Relaxed structures from a DFT study of Ir on Nb's site in Nb (Im-3m)

They can include metastable forms and reference structures, such as a clean host or a free molecule. Learned potentials proposed many of the starting structures, and made any amorphous part.

A periodic cell (IrNb215), relaxed in r2SCAN:
216
Lattice="-9.9131 9.9131 9.9131 9.9131 -9.9131 9.9131 9.9131 9.9131 -9.9131" pbc="T T T"
Nb 8.284 8.284 -8.284
Nb 6.612 6.612 -6.612
Nb 9.913 6.618 -6.618
Nb 6.618 9.913 -6.618
Nb 4.957 4.957 -4.957
Nb 8.259 4.96 -4.96
Nb 11.567 4.96 -4.96
Nb 4.96 8.259 -4.96
Nb 8.266 8.266 -4.972
Nb 4.96 11.567 -4.96
Nb 3.302 3.302 -3.302
Nb 6.605 3.303 -3.303
Nb 9.913 3.306 -3.306
Nb 13.221 3.303 -3.303
Nb 3.303 6.605 -3.303
Nb 6.611 6.611 -3.308
Nb 9.913 6.612 -3.312
Nb 3.306 9.913 -3.306
Nb 6.612 9.913 -3.312
Nb 3.303 13.221 -3.303
Nb 8.259 1.653 -1.653
Nb 11.568 1.653 -1.653
Nb 4.953 4.953 -1.654
Nb 8.26 4.957 -1.653
Nb 11.567 4.957 -1.653
Nb 1.653 8.259 -1.653
Nb 4.957 8.26 -1.653
Nb 8.26 8.26 -1.655
Nb 1.653 11.568 -1.653
Nb 4.957 11.567 -1.653
Nb 1.629 1.629 -1.629
Nb 4.941 1.647 -1.647
Nb 14.885 1.647 -1.647
Nb 1.647 4.941 -1.647
Nb 1.647 14.885 -1.647
Ir 0 0 0
Nb 3.292 0 0
Nb 6.617 0 0
Nb 9.913 0 0
Nb 13.209 0 0
Nb 16.535 0 0
Nb 0 3.292 0
Nb 3.295 3.295 0
Nb 6.601 3.301 0
Nb 9.913 3.304 0
Nb 13.225 3.301 0
Nb 0 6.617 0
Nb 3.301 6.601 0
Nb 6.607 6.607 0
Nb 9.913 6.609 0
Nb 0 9.913 0
Nb 3.304 9.913 0
Nb 6.609 9.913 0
Nb 0 13.209 0
Nb 3.301 13.225 0
Nb 0 16.535 0
Nb 1.629 -1.629 1.629
Nb 4.941 -1.647 1.647
Nb 14.885 -1.647 1.647
Nb -1.629 1.629 1.629
Nb 1.629 1.629 1.629
Nb 4.941 1.647 1.647
Nb 14.885 1.647 1.647
Nb -1.647 4.941 1.647
Nb 1.647 4.941 1.647
Nb -1.647 14.885 1.647
Nb 1.647 14.885 1.647
Nb 8.259 -1.653 1.653
Nb 11.568 -1.653 1.653
Nb 8.259 1.653 1.653
Nb 11.568 1.653 1.653
Nb 4.953 4.953 1.654
Nb 8.26 4.957 1.653
Nb 11.567 4.957 1.653
Nb -1.653 8.259 1.653
Nb 1.653 8.259 1.653
Nb 4.957 8.26 1.653
Nb 8.26 8.26 1.655
Nb -1.653 11.568 1.653
Nb 1.653 11.568 1.653
Nb 4.957 11.567 1.653
Nb 3.302 -3.302 3.302
Nb 6.605 -3.303 3.303
Nb 9.913 -3.306 3.306
Nb 13.221 -3.303 3.303
Nb 0 0 3.292
Nb 3.295 0 3.295
Nb 6.601 0 3.301
Nb 9.913 0 3.304
Nb 13.225 0 3.301
Nb -3.302 3.302 3.302
Nb 0 3.295 3.295
Nb 3.302 3.302 3.302
Nb 6.605 3.303 3.303
Nb 9.913 3.306 3.306
Nb 13.221 3.303 3.303
Nb -3.303 6.605 3.303
Nb 0 6.601 3.301
Nb 3.303 6.605 3.303
Nb 6.611 6.611 3.308
Nb 9.913 6.612 3.312
Nb -3.306 9.913 3.306
Nb 0 9.913 3.304
Nb 3.306 9.913 3.306
Nb 6.612 9.913 3.312
Nb -3.303 13.221 3.303
Nb 0 13.225 3.301
Nb 3.303 13.221 3.303
Nb 1.647 -1.647 4.941
Nb -1.647 1.647 4.941
Nb 1.647 1.647 4.941
Nb 4.957 -4.957 4.957
Nb 8.259 -4.96 4.96
Nb 11.567 -4.96 4.96
Nb 4.953 -1.654 4.953
Nb 8.26 -1.653 4.957
Nb 11.567 -1.653 4.957
Nb 4.953 1.654 4.953
Nb 8.26 1.653 4.957
Nb 11.567 1.653 4.957
Nb -4.957 4.957 4.957
Nb -1.654 4.953 4.953
Nb 1.654 4.953 4.953
Nb 4.957 4.957 4.957
Nb 8.259 4.96 4.96
Nb 11.567 4.96 4.96
Nb -4.96 8.259 4.96
Nb -1.653 8.26 4.957
Nb 1.653 8.26 4.957
Nb 4.96 8.259 4.96
Nb 8.266 8.266 4.972
Nb -4.96 11.567 4.96
Nb -1.653 11.567 4.957
Nb 1.653 11.567 4.957
Nb 4.96 11.567 4.96
Nb 6.612 -6.612 6.612
Nb 9.913 -6.618 6.618
Nb 3.303 -3.303 6.605
Nb 6.611 -3.308 6.611
Nb 9.913 -3.312 6.612
Nb 0 0 6.617
Nb 3.301 0 6.601
Nb 6.607 0 6.607
Nb 9.913 0 6.609
Nb -3.303 3.303 6.605
Nb 0 3.301 6.601
Nb 3.303 3.303 6.605
Nb 6.611 3.308 6.611
Nb 9.913 3.312 6.612
Nb -6.612 6.612 6.612
Nb -3.308 6.611 6.611
Nb 0 6.607 6.607
Nb 3.308 6.611 6.611
Nb 6.612 6.612 6.612
Nb 9.913 6.618 6.618
Nb -6.618 9.913 6.618
Nb -3.312 9.913 6.612
Nb 0 9.913 6.609
Nb 3.312 9.913 6.612
Nb 6.618 9.913 6.618
Nb 8.284 -8.284 8.284
Nb 4.96 -4.96 8.259
Nb 8.266 -4.972 8.266
Nb 1.653 -1.653 8.259
Nb 4.957 -1.653 8.26
Nb 8.26 -1.655 8.26
Nb -1.653 1.653 8.259
Nb 1.653 1.653 8.259
Nb 4.957 1.653 8.26
Nb 8.26 1.655 8.26
Nb -4.96 4.96 8.259
Nb -1.653 4.957 8.26
Nb 1.653 4.957 8.26
Nb 4.96 4.96 8.259
Nb 8.266 4.972 8.266
Nb -8.284 8.284 8.284
Nb -4.972 8.266 8.266
Nb -1.655 8.26 8.26
Nb 1.655 8.26 8.26
Nb 4.972 8.266 8.266
Nb 8.284 8.284 8.284
Nb 6.618 -6.618 9.913
Nb 3.306 -3.306 9.913
Nb 6.612 -3.312 9.913
Nb 0 0 9.913
Nb 3.304 0 9.913
Nb 6.609 0 9.913
Nb -3.306 3.306 9.913
Nb 0 3.304 9.913
Nb 3.306 3.306 9.913
Nb 6.612 3.312 9.913
Nb -6.618 6.618 9.913
Nb -3.312 6.612 9.913
Nb 0 6.609 9.913
Nb 3.312 6.612 9.913
Nb 6.618 6.618 9.913
Nb 4.96 -4.96 11.567
Nb 1.653 -1.653 11.568
Nb 4.957 -1.653 11.567
Nb -1.653 1.653 11.568
Nb 1.653 1.653 11.568
Nb 4.957 1.653 11.567
Nb -4.96 4.96 11.567
Nb -1.653 4.957 11.567
Nb 1.653 4.957 11.567
Nb 4.96 4.96 11.567
Nb 3.303 -3.303 13.221
Nb 0 0 13.209
Nb 3.301 0 13.225
Nb -3.303 3.303 13.221
Nb 0 3.301 13.225
Nb 3.303 3.303 13.221
Nb 1.647 -1.647 14.885
Nb -1.647 1.647 14.885
Nb 1.647 1.647 14.885
Nb 0 0 16.535
